Relaxed point defects in MoGeW2Si5 (Cmmm)

Each is one defect in a periodic cell, named by the atoms that it adds and removes. Nearby atoms may have rearranged, and its site needn't be the most stable one. Unless it was free, the lattice is the bulk crystal's, which may come from another functional.

One interstitial H atom (Ge6HMo6Si30W12), relaxed in r2SCAN with the lattice free:
55
Lattice="0.0001 7.866 -0.0011 6.8578 -11.7989 -0.0008 0.0047 0.0019 -13.744" pbc="T T T"
H 5.611 -8.723 -12.491
W 6.861 -7.878 -11.422
Si 4.564 -6.573 -11.418
Si 6.859 -5.229 -11.438
W 4.572 -3.941 -11.427
Si 2.265 -2.677 -11.445
W 2.296 -0.018 -11.432
Si 0.02 1.256 -11.423
Si 2.292 2.63 -11.437
Si 4.462 -1.364 -11.311
Si 4.576 -5.246 -9.163
Si 2.284 -1.317 -9.157
W 4.579 -0.018 -9.165
Si 2.291 1.279 -9.164
Si 0.007 2.617 -9.16
W 2.289 3.913 -9.167
Si 0.004 5.212 -9.162
W 0.007 7.847 -9.165
Si 4.584 -2.671 -9.131
Si 4.577 -6.588 -6.89
Mo 4.577 -3.953 -6.897
Si 2.29 -2.658 -6.895
Si 4.577 -1.311 -6.893
Mo 2.293 -0.019 -6.9
Si 0.008 1.275 -6.895
Si 2.29 2.62 -6.898
Mo 0.004 3.915 -6.9
Si 0.007 6.552 -6.898
Si 4.577 -5.247 -4.629
Si 4.576 -2.656 -4.632
Si 2.292 -1.314 -4.63
W 4.578 -0.018 -4.633
Si 2.293 1.276 -4.632
Si 0.006 2.621 -4.634
W 2.291 3.915 -4.635
Si 0.006 5.212 -4.636
W 0.006 7.846 -4.637
Si 4.58 -6.597 -2.37
W 4.577 -3.951 -2.368
Si 2.291 -2.666 -2.367
Si 4.575 -1.304 -2.371
W 2.293 -0.019 -2.366
Si 0.003 1.255 -2.391
Si 2.298 2.629 -2.374
W 0.005 3.916 -2.373
Si 0.006 6.563 -2.366
Ge 0.079 2.577 -0.132
Ge 4.58 -5.25 -0.03
Ge 4.571 -2.651 -0.045
Ge 2.288 -1.328 -0.031
Mo 4.577 -0.013 -0.038
Ge 2.313 1.278 -0.026
Mo 2.288 3.914 -0.026
Ge 0.007 5.228 -0.037
Mo 0.005 7.854 -0.024
